Relaxed structures: P4/mmm TiAl(110) on Pmmn RuB2(110)

4 cells of TiAl(110) on 3 of RuB2(110), with [1-10] along [001]; the film is strained by +1.7% and +0.7% in the plane and −1.2% along its normal. The learned potential PET-MAD placed the film on the substrate, for up to three pairs of terminations. DFT then relaxed up to 6 Å on each side of the interface, with the rest of the substrate held and the rest of the film rigid, and the same atoms of each slab alone.

The interface (24 Al, 60 B, 30 Ru and 24 Ti atoms), relaxed in r2SCAN+rVV10:
138
Lattice="4.0377 0 0 0 16.3658 0 0 0 35.84" pbc="T T F"
B 2.603 1.454 6.896
B 1.439 4.181 6.896
B 2.603 6.909 6.896
B 1.439 9.636 6.896
B 2.603 12.364 6.896
B 1.439 15.091 6.896
Ru 0.62 0.614 7.289
Ru 3.424 3.344 7.289
Ru 0.62 6.069 7.289
Ru 3.424 8.799 7.289
Ru 0.62 11.524 7.289
Ru 3.424 14.255 7.289
B 1.445 2.57 7.558
B 2.6 5.298 7.553
B 1.445 8.025 7.558
B 2.6 10.753 7.553
B 1.445 13.48 7.558
B 2.6 16.208 7.553
B 1.463 0.214 9.182
B 2.577 2.943 9.183
B 1.463 5.67 9.182
B 2.577 8.398 9.183
B 1.463 11.125 9.182
B 2.577 13.854 9.183
Ru 0.616 2.172 9.695
Ru 3.424 4.9 9.696
Ru 0.616 7.628 9.695
Ru 3.424 10.355 9.696
Ru 0.616 13.083 9.695
Ru 3.424 15.81 9.696
B 2.571 1.389 10.136
B 1.47 4.117 10.136
B 2.571 6.844 10.136
B 1.47 9.572 10.136
B 2.571 12.3 10.136
B 1.47 15.027 10.136
B 1.463 1.726 11.613
B 2.575 4.454 11.613
B 1.463 7.182 11.613
B 2.575 9.909 11.613
B 1.463 12.637 11.613
B 2.575 15.365 11.613
Ru 3.42 0.954 12.089
Ru 0.618 3.682 12.089
Ru 3.42 6.41 12.089
Ru 0.618 9.137 12.089
Ru 3.42 11.865 12.089
Ru 0.618 14.592 12.089
B 1.463 0.182 12.564
B 2.575 2.91 12.564
B 1.463 5.637 12.564
B 2.575 8.365 12.564
B 1.463 11.093 12.564
B 2.575 13.82 12.564
B 1.466 3.253 14.039
B 2.555 6.012 14.047
B 2.572 11.436 14.039
B 1.482 14.194 14.046
B 2.57 0.52 14.059
B 1.467 8.703 14.059
Ru 3.424 2.457 14.493
Ru 0.594 5.223 14.489
Ru 3.426 7.934 14.539
Ru 0.613 10.64 14.492
Ru 3.443 13.406 14.489
Ru 0.611 16.116 14.539
B 2.555 4.441 14.949
B 1.482 12.623 14.948
B 1.467 1.697 15.007
B 2.57 9.88 15.008
B 1.463 7.17 15.062
B 2.574 15.352 15.061
B 2.561 2.043 16.542
B 1.456 4.857 16.476
B 1.476 10.227 16.542
B 2.58 13.039 16.476
B 2.555 7.542 16.647
B 1.482 15.725 16.646
Ru 3.408 4 16.827
Ru 0.629 12.183 16.826
Ru 0.572 1.35 16.954
Ru 0.584 6.769 16.97
Ru 3.465 9.534 16.954
Ru 3.452 14.951 16.97
B 1.396 3.294 17.204
B 2.64 11.479 17.206
B 2.558 5.876 17.48
B 1.477 14.059 17.479
B 2.574 0.57 17.599
B 1.462 8.754 17.599
Al 4.009 5.013 19.124
Ti 1.969 10.725 19.149
Al 0.016 13.196 19.121
Ti 2.057 2.544 19.151
Ti 2.098 7.167 19.216
Ti 1.929 15.353 19.214
Al 3.973 0.771 19.438
Al 0.054 8.952 19.438
Al 2.023 4.906 21.064
Al 2.001 13.089 21.062
Ti 4.025 2.941 21.219
Ti 4.037 11.124 21.218
Al 1.995 0.815 21.311
Ti 0.015 6.869 21.271
Al 2.03 8.998 21.311
Ti 4.01 15.051 21.27
Al 4.022 0.821 23.161
Ti 2.012 2.916 23.189
Al 4.034 4.898 23.174
Ti 2.022 6.896 23.202
Al 0.002 9.004 23.161
Ti 2.013 11.1 23.188
Al 4.028 13.081 23.174
Ti 2.003 15.078 23.202
Al 2.012 0.812 25.135
Ti 4.032 2.858 25.131
Al 2.012 4.904 25.135
Ti 4.032 6.95 25.131
Al 2.012 8.995 25.135
Ti 4.032 11.041 25.131
Al 2.012 13.086 25.135
Ti 4.032 15.133 25.131
Al 4.031 0.812 27.112
Ti 2.014 2.857 27.068
Al 4.031 4.903 27.112
Ti 2.014 6.948 27.068
Al 4.031 8.995 27.112
Ti 2.014 11.04 27.068
Al 4.031 13.086 27.112
Ti 2.014 15.131 27.068
Al 2.01 0.81 29.023
Ti 4.028 2.858 29.012
Al 2.01 4.902 29.023
Ti 4.028 6.95 29.012
Al 2.01 8.993 29.023
Ti 4.028 11.041 29.012
Al 2.01 13.085 29.023
Ti 4.028 15.133 29.012

The strained slab of P4/mmm TiAl(110) alone (24 Al and 24 Ti atoms), relaxed in r2SCAN+rVV10:
48
Lattice="4.0377 0 0 0 16.3658 0 0 0 23.04" pbc="T T F"
Al 4.024 0.843 6.639
Al 4.024 4.934 6.639
Al 4.024 9.025 6.639
Al 4.024 13.117 6.639
Ti 2.005 2.889 6.666
Ti 2.004 6.98 6.666
Ti 2.004 11.071 6.666
Ti 2.004 15.163 6.666
Al 2.006 0.843 8.539
Al 2.006 4.934 8.539
Al 2.006 9.026 8.539
Al 2.006 13.117 8.539
Ti 4.025 2.889 8.602
Ti 4.025 6.98 8.602
Ti 4.025 11.072 8.602
Ti 4.025 15.163 8.602
Al 4.026 0.843 10.53
Ti 2.007 2.889 10.542
Al 4.026 4.934 10.53
Ti 2.007 6.98 10.542
Al 4.026 9.026 10.53
Ti 2.007 11.072 10.543
Al 4.026 13.117 10.53
Ti 2.007 15.163 10.542
Al 2.007 0.843 12.488
Ti 4.027 2.889 12.484
Al 2.007 4.934 12.488
Ti 4.027 6.981 12.484
Al 2.007 9.026 12.488
Ti 4.027 11.072 12.484
Al 2.007 13.117 12.488
Ti 4.027 15.164 12.484
Ti 2.009 2.888 14.421
Ti 2.009 6.979 14.421
Ti 2.009 11.07 14.421
Ti 2.009 15.162 14.421
Al 4.027 0.843 14.464
Al 4.027 4.934 14.464
Al 4.027 9.025 14.464
Al 4.027 13.117 14.464
Al 2.005 0.841 16.375
Ti 4.023 2.889 16.364
Al 2.005 4.933 16.375
Ti 4.023 6.981 16.364
Al 2.005 9.024 16.375
Ti 4.023 11.072 16.364
Al 2.005 13.115 16.375
Ti 4.023 15.163 16.364
